Relaxed structures: Fd-3m MgAl2O4(111) on P-6c2 BaTiSi3O9(11-20)

4 cells of MgAl2O4(111) on 1 of BaTiSi3O9(11-20), with [11-2] along [0001]; the film is strained by +0.7% and −0.9% in the plane and +0.1% along its normal. The learned potential PET-MAD placed the film on the substrate, for up to three pairs of terminations. DFT then relaxed up to 6 Å on each side of the interface, with the rest of the substrate held and the rest of the film rigid, and the same atoms of each slab alone.

The interface (64 Al, 12 Ba, 32 Mg, 236 O, 36 Si and 12 Ti atoms), relaxed in r2SCAN+rVV10:
392
Lattice="9.7843 0 0 0 11.4841 0 0 0 53.76" pbc="T T F"
O 2.422 4.176 6.602
Si 2.444 3.462 7.944
O 1.095 7.504 7.879
O 3.822 7.515 7.92
O 2.449 9.838 8.077
Si 2.45 8.188 8.326
O 1.124 0.596 8.775
O 3.761 0.61 8.767
O 1.112 3.247 8.827
O 3.787 3.261 8.817
Si 2.448 11.137 8.998
O 7.342 6.983 9.178
Ba 9.761 5.986 9.341
Ba 4.93 5.975 9.367
Ti 0.193 1.863 9.734
Ti 4.693 1.869 9.73
O 2.426 8.068 10.035
O 7.338 9.552 10.074
Si 7.324 11.105 10.143
O 6.046 3.13 10.198
O 8.644 3.151 10.204
O 5.966 0.372 10.299
O 8.683 0.385 10.264
Si 7.342 7.903 10.459
O 2.451 10.68 10.595
Si 7.341 3.361 11.146
Si 2.443 9.143 11.22
O 1.105 1.814 11.292
O 3.771 1.827 11.281
O 5.992 7.66 11.315
O 8.696 7.672 11.311
O 2.432 4.14 11.438
Si 2.437 2.583 11.805
O 7.334 4.859 11.829
O 1.103 6.288 12.025
O 3.797 6.273 12.021
O 1.124 9.082 12.162
O 3.766 9.068 12.157
O 7.343 2.32 12.431
Si 2.446 5.507 12.39
Ti 0.008 7.639 12.845
Ti 4.886 7.636 12.843
Ba 4.792 11.332 13.049
Ba 0.088 11.334 13.063
O 2.446 2.308 13.393
Si 7.338 5.485 13.366
O 5.996 9.075 13.637
O 8.68 9.075 13.637
O 5.996 6.299 13.746
O 8.68 6.299 13.746
O 2.446 4.946 13.937
Si 7.338 2.566 14.08
O 7.338 4.176 14.382
O 1.104 7.594 14.493
O 3.788 7.594 14.493
Si 7.338 9.171 14.517
O 5.996 1.851 14.603
O 8.68 1.851 14.603
Si 2.446 3.429 14.579
O 2.446 9.918 14.714
Si 2.446 8.308 15.015
O 7.338 10.688 15.158
O 1.104 0.557 15.35
O 3.788 0.557 15.35
O 1.104 3.333 15.458
O 3.788 3.333 15.458
Si 2.446 11.232 15.707
O 7.338 8.104 15.761
Ti 0 1.914 16.205
Ti 4.892 1.914 16.205
Ba 0 5.742 16.205
Ba 4.892 5.742 16.205
O 2.446 8.104 16.65
Si 7.338 11.232 16.703
O 5.996 3.333 16.953
O 8.68 3.333 16.953
O 5.996 0.557 17.061
O 8.68 0.557 17.061
O 2.446 10.688 17.253
Si 7.338 8.308 17.396
O 7.338 9.918 17.697
O 1.104 1.851 17.808
O 3.788 1.851 17.808
Si 7.338 3.429 17.832
O 5.996 7.594 17.918
O 8.68 7.594 17.918
Si 2.446 9.171 17.894
O 2.446 4.176 18.029
Si 2.446 2.566 18.331
O 7.338 4.946 18.474
O 1.104 6.299 18.665
O 3.788 6.299 18.665
O 1.104 9.075 18.773
O 3.788 9.075 18.773
Si 2.446 5.49 19.023
O 7.338 2.362 19.076
Ba 0 0 19.521
Ba 4.892 0 19.521
Ti 0 7.656 19.521
Ti 4.892 7.656 19.521
O 2.446 2.362 19.965
Si 7.338 5.49 20.019
O 5.996 9.075 20.268
O 8.68 9.075 20.268
O 5.996 6.299 20.376
O 8.68 6.299 20.376
O 2.446 4.946 20.568
Si 7.338 2.566 20.711
O 7.338 4.176 21.012
O 1.104 7.594 21.123
O 3.788 7.594 21.123
Si 7.338 9.171 21.147
O 5.996 1.851 21.233
O 8.68 1.851 21.233
Si 2.446 3.429 21.209
O 2.446 9.918 21.344
Si 2.446 8.308 21.646
O 7.338 10.688 21.789
O 1.104 0.557 21.98
O 3.788 0.557 21.98
O 1.104 3.333 22.089
O 3.788 3.333 22.089
O 7.324 8.116 22.431
Si 2.457 11.227 22.356
Ti 9.766 1.945 22.817
Ba 0.012 5.733 22.794
Ba 4.787 5.688 22.8
Ti 4.877 1.917 22.92
O 2.556 8.031 23.274
Si 7.291 11.267 23.322
O 8.668 3.43 23.468
O 8.659 0.579 23.63
O 5.999 3.395 23.557
O 5.965 0.593 23.65
O 2.495 10.61 23.883
O 2.34 4.597 24.03
Si 7.281 8.353 24.056
O 7.375 9.951 24.334
O 3.69 2.185 24.436
Si 7.36 3.467 24.409
O 1.046 2.059 24.473
Si 2.479 9.098 24.53
O 5.924 7.647 24.613
Si 2.337 2.991 24.689
O 8.531 7.599 24.72
O 7.34 4.967 25.14
O 1.018 8.943 25.173
O 7.485 2.309 25.521
Si 2.41 5.302 25.549
O 3.651 8.807 25.604
O 3.78 6.087 25.736
O 1.111 6.189 25.798
Ba 9.554 11.226 25.906
Ti 9.777 7.642 26.142
O 2.282 3.764 26.205
Ti 4.969 7.624 26.201
Si 7.247 5.3 26.746
Si 7.36 2.287 27.156
O 5.866 6.011 27.203
O 8.529 6.222 27.248
O 5.954 8.615 27.351
O 7.392 3.895 27.526
O 9.748 8.698 27.483
O 8.715 1.518 27.641
O 6.015 1.603 27.616
O 7.599 10.605 27.95
Ba 4.129 3.322 28.075
Si 6.51 9.579 28.593
Al 8.531 0.364 29.032
Al 8.776 6.151 29.015
Mg 5.574 0.617 29.244
Mg 5.491 6.178 29.332
Mg 0.59 9.026 29.348
O 5.227 10.216 29.366
Mg 0.544 3.17 29.529
O 9.492 4.826 29.895
O 2.341 3.261 30
O 7.299 6.127 29.965
O 9.507 7.411 29.988
O 7.185 8.882 29.953
O 9.439 10.609 29.999
O 2.201 0.38 30.134
O 9.435 1.622 30.095
O 4.62 1.921 30.139
O 4.68 4.639 30.076
O 2.226 6.128 30.08
O 4.668 7.671 30.063
O 2.3 9.051 30.098
O 7.222 0.424 30.218
O 7.131 3.228 30.206
Al 3.051 7.583 30.917
Al 3.043 1.828 31.045
Al 3.067 4.719 31.027
Al 0.628 0.428 31.145
Al 5.48 3.268 31.11
Al 7.9 4.628 31.127
Al 0.705 6.137 31.121
Al 7.962 7.536 31.147
Al 5.463 8.931 31.057
Al 2.844 10.431 31.114
Al 7.901 1.875 31.225
Al 7.975 10.492 31.248
O 8.775 6.105 32.028
O 3.906 9.142 31.982
O 3.838 3.296 32.069
O 6.393 10.232 32.149
O 3.669 0.349 32.186
O 8.768 0.389 32.157
O 1.51 1.682 32.231
O 8.631 3.283 32.242
O 1.505 4.867 32.203
O 3.677 6.182 32.199
O 1.499 7.419 32.215
O 6.434 7.723 32.192
O 8.589 8.994 32.161
O 6.398 2.006 32.319
O 6.421 4.56 32.256
O 1.429 10.622 32.278
Mg 5.481 0.382 32.834
Mg 5.474 6.133 32.841
Mg 0.667 3.28 32.884
Mg 0.622 8.987 32.872
Al 2.254 0.416 33.449
Al 2.27 6.156 33.422
Al 7.131 3.285 33.475
Al 7.124 8.997 33.456
Mg 3.878 3.281 34
Mg 8.776 6.132 34.004
Mg 3.867 9.025 33.965
Mg 8.776 0.417 34.078
O 0.801 0.409 34.674
O 2.989 1.684 34.668
O 7.883 2.002 34.669
O 5.693 3.28 34.674
O 7.881 4.555 34.668
O 2.991 4.873 34.669
O 0.801 6.151 34.674
O 2.989 7.427 34.668
O 7.883 7.745 34.669
O 5.693 9.023 34.674
O 7.881 10.297 34.668
O 2.991 10.616 34.669
O 5.527 0.408 34.796
O 0.634 3.279 34.796
O 5.527 6.15 34.796
O 0.634 9.021 34.796
Al 3.89 0.407 35.773
Al 1.445 1.844 35.773
Al 6.336 1.844 35.772
Al 8.782 3.278 35.773
Al 1.443 4.715 35.772
Al 6.338 4.715 35.773
Al 3.89 6.149 35.773
Al 1.445 7.586 35.773
Al 6.336 7.586 35.772
Al 8.782 9.02 35.773
Al 1.443 10.457 35.772
Al 6.338 10.457 35.773
O 2.254 0.408 36.75
O 7.146 3.279 36.75
O 2.254 6.15 36.75
O 7.146 9.021 36.75
O 6.979 0.408 36.87
O 4.791 1.685 36.876
O 9.685 2.002 36.878
O 2.087 3.279 36.87
O 9.683 4.556 36.876
O 4.793 4.873 36.878
O 6.979 6.15 36.87
O 4.791 7.428 36.876
O 9.685 7.744 36.878
O 2.087 9.021 36.87
O 9.683 10.299 36.876
O 4.793 10.615 36.878
Mg 8.794 0.408 37.521
Mg 3.902 3.279 37.521
Mg 8.794 6.15 37.521
Mg 3.902 9.021 37.521
Al 5.521 0.409 38.102
Al 0.629 3.28 38.102
Al 5.521 6.151 38.102
Al 0.629 9.022 38.102
Mg 2.248 0.408 38.684
Mg 7.14 3.279 38.684
Mg 2.248 6.15 38.684
Mg 7.14 9.021 38.684
O 4.062 0.409 39.334
O 6.251 1.684 39.328
O 1.36 2.002 39.329
O 8.955 3.28 39.334
O 1.358 4.555 39.328
O 6.252 4.873 39.329
O 4.062 6.151 39.334
O 6.251 7.427 39.328
O 1.36 7.745 39.329
O 8.955 9.023 39.334
O 1.358 10.297 39.328
O 6.252 10.616 39.329
O 8.788 0.408 39.456
O 3.896 3.279 39.456
O 8.788 6.15 39.456
O 3.896 9.021 39.456
Al 7.152 0.407 40.434
Al 4.707 1.844 40.433
Al 9.597 1.844 40.432
Al 2.26 3.278 40.434
Al 4.705 4.715 40.432
Al 9.599 4.715 40.433
Al 7.152 6.149 40.434
Al 4.707 7.586 40.433
Al 9.597 7.586 40.432
Al 2.26 9.02 40.434
Al 4.705 10.457 40.432
Al 9.599 10.457 40.433
O 5.515 0.408 41.41
O 0.623 3.279 41.41
O 5.515 6.15 41.41
O 0.623 9.021 41.41
O 0.457 0.408 41.531
O 8.052 1.685 41.536
O 3.162 2.002 41.538
O 5.349 3.279 41.531
O 3.16 4.556 41.536
O 8.054 4.873 41.538
O 0.457 6.15 41.531
O 8.052 7.428 41.536
O 3.162 7.744 41.538
O 5.349 9.021 41.531
O 3.16 10.299 41.536
O 8.054 10.615 41.538
Mg 2.274 0.408 42.214
Mg 2.274 6.15 42.214
Mg 7.165 3.279 42.265
Mg 7.165 9.021 42.265
Al 8.813 0.41 42.76
Al 3.89 3.279 42.773
Al 8.813 6.152 42.76
Al 3.89 9.021 42.773
Mg 5.478 0.407 43.334
Mg 5.478 6.149 43.334
Mg 0.685 3.281 43.375
Mg 0.685 9.024 43.375
O 9.488 1.706 43.943
O 4.691 2.016 43.946
O 4.692 4.54 43.947
O 9.489 4.858 43.947
O 9.488 7.448 43.943
O 4.691 7.758 43.946
O 4.692 10.282 43.947
O 9.489 10.6 43.947
O 7.287 0.41 44.023
O 2.493 3.278 43.967
O 7.287 6.152 44.023
O 2.493 9.02 43.967
O 2.266 0.406 44.107
O 2.266 6.148 44.107
O 7.186 3.283 44.296
O 7.186 9.025 44.296
Al 5.427 3.277 45.048
Al 5.427 9.019 45.048
Al 8.061 1.769 45.086
Al 8.059 4.795 45.088
Al 8.061 7.511 45.086
Al 8.059 10.537 45.088
Al 0.715 0.407 45.223
Al 3.066 1.832 45.181
Al 3.066 4.722 45.181
Al 0.715 6.149 45.223
Al 3.066 7.574 45.181
Al 3.066 10.464 45.181
O 3.827 0.406 46.023
O 3.827 6.148 46.023
O 8.798 0.41 46.057
O 1.505 1.757 46.092
O 3.94 3.278 46.06
O 1.504 4.798 46.092
O 8.798 6.152 46.057
O 1.505 7.499 46.092
O 3.94 9.02 46.06
O 1.504 10.54 46.092
O 6.463 1.958 46.38
O 8.723 3.277 46.376
O 6.469 4.607 46.391
O 6.463 7.7 46.38
O 8.723 9.018 46.376
O 6.469 10.35 46.391
Mg 5.464 0.411 46.733
Mg 5.464 6.153 46.733
Mg 0.81 3.277 46.789
Mg 0.81 9.019 46.789
Al 7.207 3.279 47.171
Al 7.207 9.021 47.171

The strained slab of Fd-3m MgAl2O4(111) alone (64 Al, 32 Mg and 128 O atoms), relaxed in r2SCAN+rVV10:
224
Lattice="9.7843 0 0 0 11.4841 0 0 0 32" pbc="T T F"
Al 8.714 0.383 7.017
Al 8.714 6.125 7.016
Mg 5.31 0.382 7.342
Mg 5.31 6.124 7.343
Mg 0.719 3.255 7.352
Mg 0.719 8.997 7.353
O 9.453 1.745 7.632
O 9.456 4.766 7.636
O 9.453 7.488 7.631
O 9.456 10.508 7.638
O 7.183 0.381 7.701
O 7.183 6.123 7.702
O 2.193 0.382 8.022
O 4.632 1.914 7.997
O 7.124 3.254 8.033
O 4.632 4.592 7.997
O 2.193 6.124 8.023
O 4.633 7.656 7.997
O 7.124 8.997 8.031
O 4.632 10.334 7.997
O 2.337 3.253 8.072
O 2.337 8.995 8.072
Al 3.08 1.832 8.931
Al 5.425 3.253 8.887
Al 3.081 4.674 8.932
Al 3.081 7.575 8.931
Al 5.426 8.996 8.887
Al 3.081 10.416 8.932
Al 7.864 1.913 9.014
Al 7.863 4.597 9.013
Al 7.864 7.656 9.013
Al 7.863 10.338 9.013
Al 0.752 0.381 9.082
Al 0.752 6.123 9.083
O 8.762 0.383 9.748
O 8.761 6.127 9.748
O 3.887 3.253 10.006
O 3.887 8.995 10.005
O 3.658 0.383 10.122
O 6.449 1.959 10.145
O 8.652 3.255 10.051
O 6.449 4.55 10.145
O 3.657 6.124 10.122
O 1.462 7.392 10.15
O 6.449 7.7 10.145
O 8.653 8.997 10.051
O 6.449 10.293 10.145
O 1.461 1.649 10.15
O 1.462 4.856 10.152
O 1.462 10.599 10.151
Mg 5.463 0.384 10.745
Mg 5.463 6.125 10.745
Mg 0.669 3.253 10.783
Mg 0.67 8.995 10.784
Al 2.271 0.383 11.35
Al 7.113 3.255 11.361
Al 2.271 6.125 11.35
Al 7.113 8.997 11.361
Mg 8.771 0.383 11.859
Mg 3.876 3.254 11.911
Mg 8.771 6.125 11.859
Mg 3.876 8.996 11.911
O 0.801 0.385 12.572
O 2.989 1.66 12.566
O 7.883 1.978 12.566
O 5.693 3.256 12.572
O 7.881 4.531 12.566
O 2.991 4.849 12.566
O 0.801 6.127 12.572
O 2.989 7.402 12.566
O 7.883 7.72 12.566
O 5.693 8.998 12.572
O 7.881 10.273 12.566
O 2.991 10.591 12.566
O 5.527 0.384 12.693
O 0.634 3.255 12.693
O 5.527 6.126 12.693
O 0.634 8.997 12.693
Al 3.89 0.382 13.671
Al 1.445 1.819 13.67
Al 6.336 1.819 13.669
Al 8.782 3.253 13.671
Al 1.444 4.69 13.669
Al 6.338 4.69 13.67
Al 3.89 6.124 13.671
Al 1.445 7.561 13.67
Al 6.336 7.561 13.669
Al 8.782 8.995 13.671
Al 1.444 10.432 13.669
Al 6.338 10.432 13.67
O 2.254 0.383 14.648
O 7.146 3.254 14.648
O 2.254 6.125 14.648
O 7.146 8.996 14.648
O 6.979 0.384 14.768
O 4.791 1.661 14.774
O 9.685 1.978 14.775
O 2.087 3.255 14.768
O 9.683 4.532 14.774
O 4.793 4.848 14.775
O 6.979 6.125 14.768
O 4.791 7.403 14.774
O 9.685 7.72 14.775
O 2.087 8.996 14.768
O 9.683 10.274 14.774
O 4.793 10.591 14.775
Mg 8.794 0.383 15.419
Mg 3.902 3.254 15.419
Mg 8.794 6.125 15.419
Mg 3.902 8.996 15.419
Al 5.521 0.384 16
Al 0.629 3.255 16
Al 5.521 6.126 16
Al 0.629 8.997 16
Mg 2.248 0.384 16.582
Mg 7.14 3.255 16.582
Mg 2.248 6.126 16.582
Mg 7.14 8.997 16.582
O 4.062 0.385 17.232
O 6.251 1.66 17.226
O 1.36 1.978 17.226
O 8.955 3.256 17.232
O 1.359 4.531 17.226
O 6.252 4.849 17.226
O 4.062 6.127 17.232
O 6.251 7.402 17.226
O 1.36 7.72 17.226
O 8.955 8.998 17.232
O 1.359 10.273 17.226
O 6.252 10.591 17.226
O 8.788 0.384 17.353
O 3.896 3.255 17.353
O 8.788 6.126 17.353
O 3.896 8.997 17.353
Al 7.152 0.382 18.331
Al 4.707 1.819 18.33
Al 9.597 1.819 18.329
Al 2.26 3.253 18.331
Al 4.705 4.69 18.329
Al 9.599 4.69 18.33
Al 7.152 6.124 18.331
Al 4.707 7.561 18.33
Al 9.597 7.561 18.329
Al 2.26 8.995 18.331
Al 4.705 10.432 18.329
Al 9.599 10.432 18.33
O 5.515 0.383 19.308
O 0.623 3.254 19.308
O 5.515 6.125 19.308
O 0.623 8.996 19.308
O 0.457 0.384 19.428
O 8.052 1.661 19.434
O 3.162 1.978 19.435
O 5.349 3.255 19.428
O 3.16 4.532 19.434
O 8.054 4.848 19.435
O 0.457 6.125 19.428
O 8.052 7.403 19.434
O 3.162 7.72 19.435
O 5.349 8.996 19.428
O 3.16 10.274 19.434
O 8.054 10.591 19.435
Mg 2.274 0.383 20.111
Mg 2.274 6.125 20.111
Mg 7.165 3.254 20.163
Mg 7.165 8.996 20.163
Al 8.813 0.385 20.658
Al 3.89 3.255 20.671
Al 8.813 6.127 20.658
Al 3.89 8.997 20.671
Mg 5.478 0.382 21.231
Mg 5.478 6.124 21.231
Mg 0.685 3.257 21.273
Mg 0.685 8.999 21.273
O 9.488 1.681 21.841
O 4.691 1.991 21.844
O 4.692 4.515 21.844
O 9.489 4.833 21.844
O 9.488 7.423 21.841
O 4.691 7.733 21.844
O 4.692 10.257 21.844
O 9.489 10.575 21.844
O 7.287 0.385 21.92
O 2.494 3.253 21.865
O 7.287 6.127 21.92
O 2.494 8.996 21.865
O 2.266 0.382 22.004
O 2.266 6.124 22.004
O 7.186 3.258 22.194
O 7.186 9 22.194
Al 5.427 3.252 22.946
Al 5.427 8.994 22.946
Al 8.061 1.744 22.984
Al 8.059 4.771 22.985
Al 8.061 7.486 22.984
Al 8.059 10.512 22.985
Al 0.715 0.382 23.12
Al 3.067 1.808 23.079
Al 3.066 4.697 23.079
Al 0.715 6.124 23.12
Al 3.067 7.55 23.079
Al 3.066 10.44 23.079
O 3.827 0.381 23.921
O 3.827 6.123 23.921
O 8.798 0.385 23.955
O 1.506 1.732 23.99
O 3.94 3.253 23.957
O 1.504 4.773 23.989
O 8.798 6.127 23.955
O 1.506 7.474 23.99
O 3.94 8.995 23.957
O 1.504 10.515 23.989
O 6.464 1.934 24.277
O 8.723 3.252 24.274
O 6.469 4.583 24.288
O 6.464 7.676 24.277
O 8.723 8.994 24.274
O 6.469 10.325 24.288
Mg 5.464 0.386 24.63
Mg 5.464 6.128 24.63
Mg 0.81 3.252 24.687
Mg 0.81 8.994 24.687
Al 7.207 3.254 25.068
Al 7.207 8.996 25.068
